Relaxed structures from a DFT study of S on P's site at the antiphase boundary on (110) in GaP (F-43m); after sliding sideways from the ideal structure

They can include metastable forms, forms that only their symmetry keeps from distorting, and reference structures, such as a clean host or a free molecule. Many lattices were held, and may come from another functional. Learned potentials proposed many of the starting structures, and made any amorphous part.

A periodic cell with the fault and a point defect at one site (108 Ga, 107 P and 1 S atoms, charge +1), relaxed in r2SCAN:
216
Lattice="0 10.9329 0 -11.5961 0 0 0 0 34.8195" pbc="T T T"
Ga -5.795 2.946 0.942
Ga -1.935 2.947 0.942
Ga -9.663 2.952 0.935
P -7.729 4.31 0.937
P -3.865 4.314 0.937
P -0.001 4.311 0.937
Ga -9.663 8.41 0.946
Ga -5.797 8.408 0.946
Ga -1.932 8.408 0.946
P -7.73 9.774 0.935
P -3.865 9.772 0.935
P 0 9.774 0.935
Ga -7.715 0.21 2.846
Ga -0.015 0.21 2.846
Ga -7.732 5.681 2.849
Ga 0.001 5.682 2.849
Ga -3.865 0.204 2.851
P -9.663 1.558 2.885
P -5.792 1.578 2.893
P -1.938 1.578 2.894
Ga -3.865 5.679 2.855
P -9.663 7.047 2.902
P -5.8 7.046 2.903
P -1.931 7.046 2.903
Ga -9.664 3.029 4.716
Ga -5.787 2.956 4.82
Ga -1.944 2.956 4.821
P -7.717 4.325 4.791
P -3.866 4.327 4.785
P -0.014 4.325 4.791
Ga -9.664 8.42 4.838
Ga -5.794 8.423 4.837
Ga -1.937 8.423 4.837
P -11.589 9.793 4.779
P -7.738 9.792 4.778
P -3.866 9.789 4.783
Ga -7.647 0.029 6.811
Ga -0.086 0.03 6.812
Ga -3.867 0.079 6.798
S -9.666 1.536 6.776
P -5.795 1.525 6.758
P -1.94 1.525 6.758
Ga -7.733 5.563 6.805
Ga -3.867 5.556 6.801
Ga -0.001 5.563 6.805
P -9.665 6.977 6.761
P -5.8 6.977 6.758
P -1.934 6.978 6.758
Ga -7.715 4.016 8.644
Ga -3.868 4.019 8.65
Ga -0.021 4.016 8.644
P -9.666 2.595 8.702
P -5.796 2.591 8.693
P -1.94 2.591 8.693
P -9.666 8.049 8.692
P -5.801 8.062 8.683
P -1.934 8.061 8.683
Ga -11.587 9.464 8.691
Ga -7.746 9.463 8.692
Ga -3.868 9.482 8.654
Ga -9.666 1.117 10.631
Ga -5.795 1.142 10.621
Ga -1.943 1.142 10.621
Ga -9.666 6.601 10.623
Ga -5.803 6.607 10.611
Ga -1.934 6.607 10.611
P -7.737 5.241 10.659
P 0 5.241 10.659
P -3.868 5.25 10.658
P -7.728 10.713 10.677
P -3.869 10.71 10.664
P -0.01 10.714 10.677
P -9.666 2.528 12.538
P -5.799 2.525 12.546
P -1.938 2.525 12.546
P -9.667 7.986 12.548
P -5.801 7.984 12.544
P -1.935 7.984 12.544
Ga -7.73 3.889 12.591
Ga -3.869 3.895 12.589
Ga -0.007 3.889 12.591
Ga -7.732 9.348 12.601
Ga -0.004 9.348 12.601
Ga -3.868 9.351 12.591
Ga -9.666 1.153 14.493
Ga -5.799 1.155 14.496
Ga -1.938 1.155 14.496
P -7.734 5.256 14.506
P -3.869 5.257 14.508
P -0.003 5.256 14.506
Ga -9.667 6.619 14.499
Ga -5.801 6.62 14.497
Ga -1.936 6.62 14.497
P -7.733 10.724 14.508
P -3.868 10.721 14.505
P -0.004 10.724 14.508
P -9.666 2.521 16.427
P -5.8 2.521 16.431
P -1.935 2.521 16.43
Ga -7.732 3.887 16.435
Ga -3.868 3.888 16.436
Ga -0.003 3.887 16.435
P -9.666 7.988 16.431
P -5.801 7.988 16.43
P -1.935 7.988 16.43
Ga -7.733 9.354 16.437
Ga -3.868 9.354 16.435
Ga -0.002 9.354 16.437
Ga -9.665 1.154 18.374
Ga -5.799 1.154 18.376
Ga -1.935 1.154 18.376
P -7.732 5.256 18.353
P -3.867 5.256 18.354
P -0.001 5.256 18.353
Ga -9.665 6.62 18.376
Ga -5.8 6.62 18.375
Ga -1.934 6.62 18.375
P -7.732 10.723 18.355
P -3.867 10.722 18.354
P -0.002 10.723 18.355
P -9.664 2.522 20.313
P -5.798 2.522 20.315
P -1.933 2.522 20.315
Ga -7.731 3.887 20.278
Ga -3.866 3.887 20.278
Ga -0.001 3.887 20.277
P -9.664 7.988 20.315
P -5.799 7.988 20.315
P -1.933 7.988 20.315
Ga -7.731 9.353 20.278
Ga -3.866 9.353 20.278
Ga 0 9.353 20.278
P -7.731 5.246 22.196
P -3.865 5.246 22.196
P 0 5.246 22.196
P -7.731 10.713 22.196
P -3.865 10.713 22.196
P 0 10.713 22.196
Ga -9.663 1.138 22.251
Ga -5.798 1.138 22.252
Ga -1.932 1.138 22.252
Ga -9.663 6.604 22.252
Ga -5.798 6.604 22.252
Ga -1.932 6.604 22.252
P -9.662 2.592 24.168
P -5.797 2.592 24.168
P -1.932 2.592 24.168
Ga -7.73 4.009 24.207
Ga -3.865 4.009 24.207
Ga 0.001 4.009 24.207
P -9.662 8.059 24.168
P -5.797 8.059 24.168
P -1.932 8.059 24.168
Ga -7.73 9.475 24.207
Ga -3.865 9.475 24.207
Ga 0.001 9.475 24.207
Ga -7.73 0.089 26.051
Ga -3.864 0.089 26.051
Ga 0.001 0.089 26.051
P -9.662 1.506 26.092
P -5.797 1.506 26.092
P -1.932 1.506 26.092
Ga -11.595 5.556 26.051
Ga -7.73 5.556 26.051
Ga -3.864 5.556 26.051
P -9.662 6.973 26.092
P -5.797 6.973 26.092
P -1.932 6.973 26.092
Ga -9.662 2.961 28.006
Ga -5.797 2.961 28.006
Ga -1.931 2.961 28.006
Ga -9.662 8.427 28.007
Ga -5.797 8.427 28.006
Ga -1.931 8.427 28.006
P -11.595 4.319 28.064
P -7.729 4.319 28.064
P -3.864 4.319 28.064
P -11.594 9.785 28.064
P -7.729 9.785 28.064
P -3.864 9.785 28.064
P -9.662 1.577 29.946
P -5.796 1.577 29.945
P -1.931 1.577 29.945
P -9.662 7.044 29.946
P -5.797 7.044 29.946
P -1.931 7.044 29.946
Ga -11.595 0.212 29.981
Ga -7.729 0.212 29.981
Ga -3.864 0.212 29.981
Ga -11.595 5.678 29.981
Ga -7.729 5.679 29.981
Ga -3.864 5.679 29.981
Ga -9.662 2.947 31.883
Ga -5.796 2.946 31.883
Ga -1.932 2.946 31.883
P -11.595 4.309 31.907
P -7.729 4.31 31.908
P -3.864 4.31 31.907
Ga -9.662 8.412 31.884
Ga -5.797 8.412 31.883
Ga -1.931 8.412 31.883
P -11.595 9.776 31.907
P -7.729 9.776 31.907
P -3.864 9.776 31.907
Ga -7.727 0.212 33.825
Ga -3.864 0.21 33.825
Ga -0.001 0.212 33.825
P -9.662 1.576 33.83
P -5.796 1.578 33.83
P -1.932 1.579 33.83
Ga -11.595 5.679 33.824
Ga -7.729 5.679 33.824
Ga -3.864 5.679 33.824
P -9.662 7.045 33.831
P -5.797 7.044 33.83
P -1.931 7.045 33.83

A periodic cell with the fault and a point defect at one site (108 Ga, 107 P and 1 S atoms, charge +1), relaxed in r2SCAN:
216
Lattice="0 10.9329 0 -11.5961 0 0 0 0 34.8195" pbc="T T T"
Ga -9.652 2.942 0.942
Ga -5.797 2.936 0.947
Ga -1.943 2.942 0.942
P -7.726 4.308 0.934
P -3.869 4.308 0.934
P 0.001 4.295 0.944
Ga -9.664 8.409 0.947
Ga -1.93 8.409 0.947
P -7.732 9.775 0.944
P -3.862 9.775 0.944
P 0.001 9.774 0.941
Ga -5.797 8.41 0.951
Ga -7.722 5.671 2.847
Ga -3.873 5.671 2.847
Ga 0.001 5.725 2.795
Ga -7.725 0.206 2.863
Ga -3.87 0.206 2.863
Ga 0.001 0.199 2.862
P -9.67 1.578 2.896
P -5.797 1.579 2.903
P -1.924 1.578 2.896
P -9.654 7.041 2.913
P -5.798 7.045 2.903
P -1.941 7.041 2.913
Ga -9.585 2.906 4.842
Ga -5.797 2.947 4.843
Ga -2.008 2.907 4.841
P -7.726 4.337 4.789
P -3.868 4.338 4.789
S 0 4.309 4.772
Ga -9.662 8.434 4.84
Ga -5.797 8.423 4.84
Ga -1.932 8.435 4.84
P -7.729 9.787 4.787
P -3.866 9.787 4.787
P 0.001 9.788 4.788
P -9.655 6.976 6.749
P -1.94 6.976 6.749
Ga -7.727 0.087 6.801
Ga -3.867 0.087 6.8
Ga 0.001 0.078 6.807
P -9.672 1.508 6.77
P -5.798 1.509 6.764
P -1.922 1.508 6.769
Ga -7.723 5.556 6.816
Ga -3.872 5.556 6.816
P -5.798 6.98 6.761
Ga 0 5.576 6.864
P -9.655 2.592 8.693
P -5.798 2.591 8.69
P -1.94 2.592 8.693
Ga -7.724 4.014 8.66
Ga -3.872 4.014 8.66
Ga 0 3.977 8.667
P -9.668 8.054 8.683
P -5.798 8.066 8.685
P -1.928 8.054 8.683
Ga -7.735 9.479 8.652
Ga -3.861 9.479 8.652
Ga 0 9.476 8.658
Ga -9.662 1.135 10.621
Ga -5.798 1.139 10.616
Ga -1.934 1.135 10.621
Ga -9.661 6.607 10.615
Ga -5.798 6.614 10.615
Ga -1.936 6.607 10.614
P 0 5.25 10.651
P -7.729 5.251 10.663
P -3.868 5.251 10.663
P -7.731 10.712 10.66
P -3.865 10.712 10.66
P 0 10.713 10.662
P -9.664 2.526 12.542
P -5.799 2.524 12.543
P -1.934 2.526 12.542
P -9.665 7.99 12.542
P -5.799 7.992 12.545
P -1.933 7.991 12.541
Ga -7.73 3.891 12.59
Ga -3.868 3.891 12.589
Ga -0.001 3.89 12.583
Ga -7.732 9.356 12.589
Ga -3.866 9.356 12.589
Ga -0.001 9.355 12.59
Ga -9.664 1.158 14.493
Ga -5.799 1.157 14.494
Ga -1.934 1.158 14.493
P -7.732 5.259 14.505
P -3.867 5.259 14.505
P -0.001 5.259 14.499
Ga -9.664 6.623 14.493
Ga -5.799 6.623 14.494
Ga -1.934 6.623 14.493
P -7.732 10.726 14.504
P -3.866 10.726 14.503
P -0.001 10.726 14.504
P -9.665 2.524 16.428
P -5.799 2.524 16.429
P -1.934 2.524 16.428
Ga -7.732 3.89 16.433
Ga -3.867 3.89 16.433
Ga -0.001 3.89 16.43
P -9.665 7.99 16.428
P -5.799 7.991 16.429
P -1.934 7.99 16.428
Ga -7.732 9.357 16.432
Ga -3.866 9.357 16.432
Ga -0.001 9.357 16.432
Ga -9.665 1.156 18.372
Ga -5.799 1.156 18.373
Ga -1.934 1.157 18.372
P -7.732 5.259 18.353
P -3.867 5.259 18.353
P -0.001 5.259 18.35
Ga -9.665 6.623 18.372
Ga -5.799 6.624 18.373
Ga -1.934 6.623 18.372
P -7.732 10.725 18.352
P -3.866 10.725 18.352
P -0.001 10.725 18.352
P -9.665 2.524 20.314
P -5.799 2.524 20.314
P -1.934 2.524 20.314
Ga -7.732 3.889 20.276
Ga -3.867 3.889 20.276
Ga -0.001 3.889 20.275
P -9.665 7.99 20.314
P -5.799 7.991 20.314
P -1.934 7.99 20.314
Ga -7.732 9.356 20.276
Ga -3.867 9.356 20.276
Ga -0.001 9.356 20.276
Ga -9.665 1.14 22.25
Ga -5.8 1.139 22.25
Ga -1.934 1.14 22.25
P -7.732 5.248 22.196
P -3.867 5.248 22.196
P -0.001 5.248 22.195
Ga -9.665 6.606 22.25
Ga -5.799 6.606 22.25
Ga -1.934 6.606 22.25
P -7.732 10.714 22.195
P -3.867 10.714 22.195
P -0.001 10.714 22.196
P -9.665 2.593 24.168
P -5.8 2.593 24.168
P -1.934 2.593 24.168
Ga -7.732 4.01 24.206
Ga -3.867 4.01 24.206
Ga -0.002 4.01 24.206
P -9.665 8.06 24.168
P -5.8 8.06 24.168
P -1.934 8.06 24.168
Ga -7.733 9.476 24.206
Ga -3.867 9.476 24.206
Ga -0.002 9.476 24.206
Ga -7.732 0.09 26.05
Ga -3.866 0.09 26.05
Ga -0.001 0.09 26.05
Ga -7.732 5.557 26.05
Ga -3.867 5.557 26.05
P -9.665 1.507 26.093
P -5.799 1.507 26.093
P -1.934 1.507 26.093
Ga -0.001 5.556 26.051
P -9.665 6.973 26.093
P -5.799 6.974 26.092
P -1.934 6.974 26.093
Ga -9.665 2.961 28.006
Ga -5.799 2.961 28.006
Ga -1.934 2.961 28.006
Ga -9.665 8.427 28.006
Ga -5.799 8.428 28.006
Ga -1.934 8.427 28.006
P -7.732 4.319 28.064
P -3.867 4.319 28.064
P -0.001 4.319 28.067
P -7.732 9.786 28.065
P -3.866 9.786 28.065
P -0.001 9.786 28.065
P -9.664 1.577 29.947
P -5.799 1.576 29.947
P -1.933 1.578 29.947
P -9.664 7.043 29.948
P -5.799 7.044 29.947
P -1.933 7.043 29.948
Ga -7.732 0.212 29.982
Ga -3.866 0.212 29.981
Ga -0.001 0.212 29.981
Ga -7.731 5.678 29.981
Ga -3.867 5.678 29.981
Ga -0.001 5.678 29.984
Ga -9.663 2.945 31.885
Ga -5.798 2.942 31.885
Ga -1.934 2.945 31.885
P -7.73 4.308 31.908
P -3.867 4.309 31.908
P 0 4.308 31.915
Ga -9.664 8.411 31.884
Ga -5.799 8.411 31.884
Ga -1.933 8.411 31.884
P -7.732 9.775 31.909
P -3.865 9.775 31.909
P 0 9.775 31.909
Ga -7.731 0.206 33.828
Ga -3.865 0.206 33.828
Ga 0 0.209 33.827
P -9.663 1.575 33.833
P -5.798 1.573 33.833
P -1.932 1.575 33.833
Ga -7.728 5.678 33.823
Ga -3.868 5.678 33.823
Ga 0 5.681 33.828
P -9.662 7.043 33.835
P -5.798 7.047 33.834
P -1.933 7.043 33.835

A periodic cell with the fault and a point defect at one site (108 Ga, 107 P and 1 S atoms, charge +1), relaxed in r2SCAN:
216
Lattice="0 10.9329 0 -11.5961 0 0 0 0 34.8195" pbc="T T T"
Ga -5.788 2.936 0.942
Ga -1.943 2.936 0.942
Ga -9.664 2.988 0.876
P -7.722 4.305 0.95
P -3.866 4.311 0.941
P -0.01 4.305 0.95
P -11.587 9.776 0.93
P -7.74 9.776 0.93
P -3.866 9.774 0.938
Ga -9.664 8.395 0.955
Ga -5.795 8.404 0.958
Ga -1.937 8.404 0.958
Ga -7.66 0.159 2.862
Ga -3.866 0.194 2.863
Ga -0.071 0.159 2.862
S -9.664 1.576 2.903
P -5.795 1.59 2.905
P -1.936 1.59 2.905
Ga -11.595 5.681 2.865
Ga -7.732 5.681 2.865
Ga -3.865 5.673 2.865
P -9.663 7.043 2.905
P -5.799 7.042 2.906
P -1.932 7.042 2.906
P -7.722 4.314 4.78
P -3.866 4.321 4.79
P -0.009 4.314 4.78
Ga -9.663 8.415 4.846
Ga -5.795 8.424 4.843
Ga -1.936 8.425 4.843
P -11.586 9.791 4.799
P -7.741 9.791 4.799
P -3.865 9.788 4.791
Ga -9.664 3.006 4.923
Ga -5.789 2.952 4.86
Ga -1.942 2.952 4.86
Ga -7.719 0.087 6.82
Ga -3.865 0.083 6.813
Ga -0.012 0.087 6.82
P -9.663 1.488 6.769
P -5.794 1.507 6.77
P -1.937 1.507 6.77
Ga -7.731 5.553 6.811
Ga -3.865 5.558 6.807
Ga 0.001 5.553 6.811
P -9.663 6.972 6.761
P -5.8 6.975 6.757
P -1.93 6.975 6.757
P -9.664 2.596 8.684
P -5.796 2.595 8.692
P -1.935 2.595 8.692
Ga -7.727 4.01 8.657
Ga -3.865 4.016 8.657
Ga -0.004 4.01 8.657
P -9.664 8.056 8.687
P -5.799 8.055 8.686
P -1.932 8.055 8.686
Ga -7.73 9.47 8.661
Ga -3.866 9.472 8.656
Ga -0.001 9.47 8.661
Ga -9.663 1.138 10.614
Ga -5.796 1.14 10.616
Ga -1.934 1.14 10.616
Ga -9.663 6.606 10.616
Ga -5.798 6.606 10.615
Ga -1.933 6.606 10.615
P -7.731 5.248 10.661
P -3.865 5.249 10.663
P 0 5.248 10.661
P -7.73 10.715 10.66
P -3.865 10.713 10.66
P -0.001 10.715 10.66
P -9.664 2.525 12.541
P -5.798 2.524 12.544
P -1.933 2.524 12.543
P -9.664 7.992 12.543
P -5.799 7.992 12.542
P -1.932 7.992 12.542
Ga -7.731 3.889 12.587
Ga -3.865 3.89 12.589
Ga 0 3.889 12.587
Ga -7.731 9.357 12.588
Ga -3.865 9.356 12.588
Ga 0 9.357 12.588
Ga -9.663 1.156 14.491
Ga -5.798 1.157 14.492
Ga -1.933 1.157 14.492
P -7.731 5.259 14.503
P -3.866 5.259 14.504
P 0 5.259 14.503
Ga -9.664 6.623 14.492
Ga -5.799 6.623 14.491
Ga -1.933 6.623 14.491
P -7.731 10.726 14.504
P -3.865 10.725 14.504
P 0 10.726 14.504
P -9.664 2.524 16.427
P -5.798 2.524 16.428
P -1.933 2.524 16.428
Ga -7.731 3.89 16.43
Ga -3.866 3.89 16.431
Ga 0 3.89 16.43
P -9.664 7.99 16.428
P -5.799 7.99 16.428
P -1.933 7.99 16.428
Ga -7.731 9.356 16.431
Ga -3.866 9.356 16.431
Ga 0 9.356 16.43
Ga -9.664 1.157 18.37
Ga -5.799 1.157 18.371
Ga -1.933 1.157 18.371
P -7.731 5.259 18.351
P -3.866 5.259 18.352
P 0 5.259 18.351
Ga -9.664 6.623 18.371
Ga -5.799 6.623 18.371
Ga -1.933 6.623 18.371
P -7.731 10.725 18.351
P -3.866 10.725 18.351
P -0.001 10.725 18.351
P -9.664 2.525 20.313
P -5.799 2.525 20.313
P -1.933 2.525 20.313
Ga -7.732 3.89 20.273
Ga -3.866 3.89 20.273
Ga -0.001 3.89 20.273
P -9.664 7.991 20.313
P -5.799 7.991 20.313
P -1.933 7.991 20.313
Ga -7.732 9.356 20.273
Ga -3.866 9.356 20.273
Ga -0.001 9.356 20.273
Ga -9.664 1.14 22.247
Ga -5.799 1.14 22.247
Ga -1.934 1.14 22.247
P -7.732 5.249 22.194
P -3.866 5.249 22.194
P -0.001 5.249 22.194
Ga -9.664 6.607 22.247
Ga -5.799 6.607 22.247
Ga -1.933 6.607 22.247
P -7.732 10.715 22.194
P -3.866 10.715 22.194
P -0.001 10.715 22.194
P -9.664 2.594 24.168
P -5.799 2.594 24.166
P -1.934 2.594 24.166
Ga -7.732 4.01 24.203
Ga -3.866 4.011 24.203
Ga -0.001 4.01 24.203
P -9.664 8.06 24.167
P -5.799 8.06 24.167
P -1.933 8.06 24.167
Ga -7.732 9.477 24.203
Ga -3.866 9.477 24.203
Ga -0.001 9.477 24.203
Ga -7.731 0.09 26.047
Ga -3.866 0.09 26.047
Ga -0.001 0.09 26.047
Ga -7.732 5.556 26.048
Ga -3.866 5.557 26.047
Ga -0.001 5.557 26.047
P -9.664 1.507 26.092
P -5.799 1.507 26.09
P -1.934 1.507 26.09
P -9.664 6.974 26.091
P -5.799 6.974 26.091
P -1.933 6.974 26.091
Ga -9.664 2.961 28.004
Ga -5.798 2.96 28.002
Ga -1.934 2.96 28.002
Ga -9.664 8.427 28.003
Ga -5.799 8.427 28.003
Ga -1.933 8.427 28.003
P -7.731 4.318 28.063
P -3.866 4.319 28.063
P -0.001 4.318 28.063
P -7.731 9.786 28.063
P -3.866 9.785 28.062
P 0 9.786 28.063
P -9.664 1.575 29.948
P -5.797 1.576 29.945
P -1.934 1.576 29.945
P -9.664 7.043 29.945
P -5.799 7.042 29.945
P -1.933 7.042 29.945
Ga -7.73 0.211 29.978
Ga -3.866 0.208 29.979
Ga -0.002 0.211 29.978
Ga -7.732 5.677 29.978
Ga -3.866 5.678 29.978
Ga 0 5.678 29.978
Ga -9.664 2.949 31.879
Ga -5.796 2.945 31.879
Ga -1.936 2.945 31.879
P -7.73 4.308 31.908
P -3.866 4.313 31.908
P -0.002 4.308 31.908
Ga -9.664 8.408 31.882
Ga -5.799 8.406 31.884
Ga -1.933 8.406 31.884
P -7.731 9.772 31.906
P -3.866 9.77 31.907
P -0.001 9.772 31.906
Ga -7.719 0.209 33.817
Ga -3.866 0.202 33.823
Ga -0.013 0.209 33.818
P -9.664 1.561 33.83
P -5.794 1.576 33.827
P -1.938 1.576 33.827
Ga -11.595 5.674 33.825
Ga -7.733 5.674 33.825
Ga -3.866 5.677 33.829
P -9.664 7.041 33.834
P -5.802 7.043 33.838
P -1.93 7.043 33.838

A periodic cell with the fault and a point defect at one site (108 Ga, 107 P and 1 S atoms, charge +1), relaxed in r2SCAN:
216
Lattice="0 10.9329 0 -11.5961 0 0 0 0 34.8195" pbc="T T T"
P -7.727 4.321 0.942
P -3.869 4.322 0.942
S 0 4.304 0.942
P -7.731 9.774 0.942
P -3.866 9.774 0.942
P 0 9.772 0.942
Ga -9.59 2.888 0.959
Ga -5.798 2.926 0.959
Ga -2.006 2.888 0.959
Ga -9.663 8.414 0.96
Ga -5.798 8.405 0.96
Ga -1.934 8.414 0.96
Ga -7.729 0.205 2.865
Ga -3.872 0.205 2.865
Ga -0.002 0.197 2.867
P -9.674 1.577 2.914
P -5.8 1.577 2.908
P -1.926 1.577 2.914
Ga -7.723 5.67 2.882
Ga -3.877 5.67 2.882
Ga -0.003 5.719 2.94
P -9.656 7.04 2.897
P -5.8 7.046 2.907
P -1.945 7.041 2.897
P -7.731 4.318 4.797
P -3.874 4.318 4.797
P -0.004 4.299 4.789
Ga -5.802 8.429 4.849
P -7.739 9.787 4.786
P -3.866 9.787 4.786
P -0.004 9.785 4.79
Ga -9.655 2.957 4.861
Ga -5.802 2.953 4.855
Ga -1.95 2.957 4.86
Ga -9.669 8.425 4.854
Ga -1.936 8.426 4.854
Ga -7.736 0.085 6.809
Ga -3.871 0.085 6.809
Ga -0.005 0.087 6.811
P -9.669 1.504 6.765
P -5.803 1.503 6.764
P -1.938 1.504 6.765
Ga -7.733 5.558 6.814
Ga -3.875 5.558 6.814
Ga -0.006 5.558 6.807
P -9.668 6.972 6.762
P -5.804 6.979 6.763
P -1.94 6.973 6.762
P -9.668 2.594 8.687
P -5.803 2.592 8.688
P -1.939 2.594 8.687
Ga -7.734 4.01 8.656
Ga -3.872 4.01 8.656
Ga -0.005 4.007 8.651
P -9.67 8.059 8.687
P -5.804 8.061 8.689
P -1.938 8.059 8.687
Ga -7.736 9.475 8.655
Ga -3.871 9.476 8.655
Ga -0.005 9.476 8.656
Ga -9.669 1.141 10.613
Ga -5.804 1.14 10.613
Ga -1.938 1.141 10.613
Ga -9.669 6.606 10.612
Ga -5.803 6.607 10.613
Ga -1.938 6.606 10.612
P -7.736 5.249 10.661
P -3.871 5.248 10.661
P -0.005 5.249 10.655
P -7.737 10.715 10.66
P -3.87 10.716 10.66
P -0.005 10.716 10.66
P -9.667 2.526 12.542
P -5.802 2.525 12.542
P -1.937 2.526 12.542
P -9.668 7.992 12.541
P -5.802 7.992 12.542
P -1.936 7.992 12.541
Ga -7.734 3.89 12.586
Ga -3.87 3.89 12.586
Ga -0.004 3.89 12.583
Ga -7.735 9.357 12.585
Ga -3.869 9.357 12.585
Ga -0.004 9.357 12.585
Ga -9.666 1.158 14.489
Ga -5.8 1.157 14.489
Ga -1.934 1.157 14.489
P -7.733 5.26 14.503
P -3.868 5.26 14.503
P -0.002 5.26 14.501
Ga -9.666 6.624 14.489
Ga -5.8 6.624 14.489
Ga -1.935 6.624 14.489
P -7.733 10.726 14.503
P -3.867 10.726 14.503
P -0.002 10.726 14.503
P -9.664 2.525 16.427
P -5.799 2.525 16.427
P -1.933 2.525 16.427
Ga -7.731 3.891 16.428
Ga -3.866 3.891 16.429
Ga -0.001 3.891 16.427
P -9.664 7.991 16.427
P -5.799 7.992 16.427
P -1.933 7.991 16.427
Ga -7.732 9.358 16.428
Ga -3.866 9.358 16.428
Ga -0.001 9.357 16.428
Ga -9.662 1.158 18.368
Ga -5.797 1.157 18.368
Ga -1.931 1.158 18.368
P -7.73 5.26 18.351
P -3.864 5.26 18.351
P 0.001 5.26 18.351
Ga -9.662 6.624 18.368
Ga -5.797 6.624 18.368
Ga -1.932 6.624 18.368
P -7.73 10.726 18.351
P -3.864 10.726 18.351
P 0.001 10.726 18.351
P -9.66 2.525 20.313
P -5.795 2.525 20.312
P -1.929 2.526 20.313
Ga -11.593 3.891 20.272
Ga -7.727 3.89 20.271
Ga -3.862 3.89 20.271
P -9.66 7.991 20.313
P -5.795 7.992 20.312
P -1.929 7.992 20.313
Ga -11.593 9.357 20.271
Ga -7.728 9.357 20.271
Ga -3.862 9.357 20.271
Ga -9.659 1.14 22.245
Ga -5.793 1.14 22.245
Ga -1.928 1.14 22.245
P -11.591 5.249 22.196
P -7.726 5.249 22.194
P -3.861 5.249 22.194
Ga -9.659 6.607 22.245
Ga -5.793 6.607 22.245
Ga -1.928 6.607 22.245
P -11.591 10.715 22.194
P -7.726 10.715 22.194
P -3.86 10.715 22.194
P -9.659 2.594 24.166
P -5.793 2.594 24.166
P -1.928 2.594 24.166
Ga -11.591 4.01 24.204
Ga -7.726 4.01 24.201
Ga -3.861 4.01 24.201
P -9.659 8.06 24.167
P -5.793 8.061 24.166
P -1.927 8.06 24.167
Ga -11.591 9.477 24.202
Ga -7.726 9.477 24.202
Ga -3.86 9.477 24.202
Ga -11.591 0.09 26.045
Ga -7.726 0.09 26.046
Ga -3.86 0.09 26.046
Ga -11.591 5.556 26.049
Ga -7.725 5.556 26.045
Ga -3.861 5.556 26.045
P -9.659 1.507 26.091
P -5.793 1.507 26.09
P -1.928 1.507 26.091
P -9.658 6.973 26.091
P -5.793 6.974 26.09
P -1.928 6.973 26.091
Ga -9.657 2.96 28.002
Ga -5.794 2.958 28.002
Ga -1.93 2.96 28.002
Ga -9.66 8.427 28.001
Ga -5.794 8.427 28.001
Ga -1.928 8.427 28.001
P -11.592 4.317 28.068
P -7.725 4.319 28.062
P -3.862 4.319 28.062
P -11.592 9.785 28.062
P -7.727 9.785 28.063
P -3.86 9.785 28.063
P -9.66 1.574 29.945
P -5.795 1.572 29.945
P -1.929 1.574 29.945
P -9.659 7.042 29.947
P -5.795 7.047 29.946
P -1.93 7.042 29.947
Ga -11.592 0.209 29.978
Ga -7.728 0.206 29.98
Ga -3.861 0.206 29.98
Ga -11.593 5.681 29.979
Ga -7.724 5.678 29.975
Ga -3.865 5.679 29.975
Ga -9.649 2.943 31.876
Ga -5.796 2.936 31.881
Ga -1.942 2.943 31.876
P -11.594 4.294 31.911
P -7.723 4.308 31.903
P -3.868 4.308 31.903
Ga -9.663 8.407 31.882
Ga -5.796 8.411 31.887
Ga -1.928 8.408 31.882
P -11.594 9.774 31.909
P -7.732 9.774 31.914
P -3.859 9.775 31.913
Ga -7.725 0.205 33.836
Ga -3.868 0.205 33.835
Ga 0.001 0.196 33.834
P -9.671 1.578 33.826
P -5.797 1.577 33.833
P -1.923 1.578 33.826
Ga -7.72 5.67 33.82
Ga -3.874 5.669 33.819
Ga 0.001 5.72 33.765
P -9.653 7.04 33.845
P -5.797 7.046 33.835
P -1.941 7.04 33.845
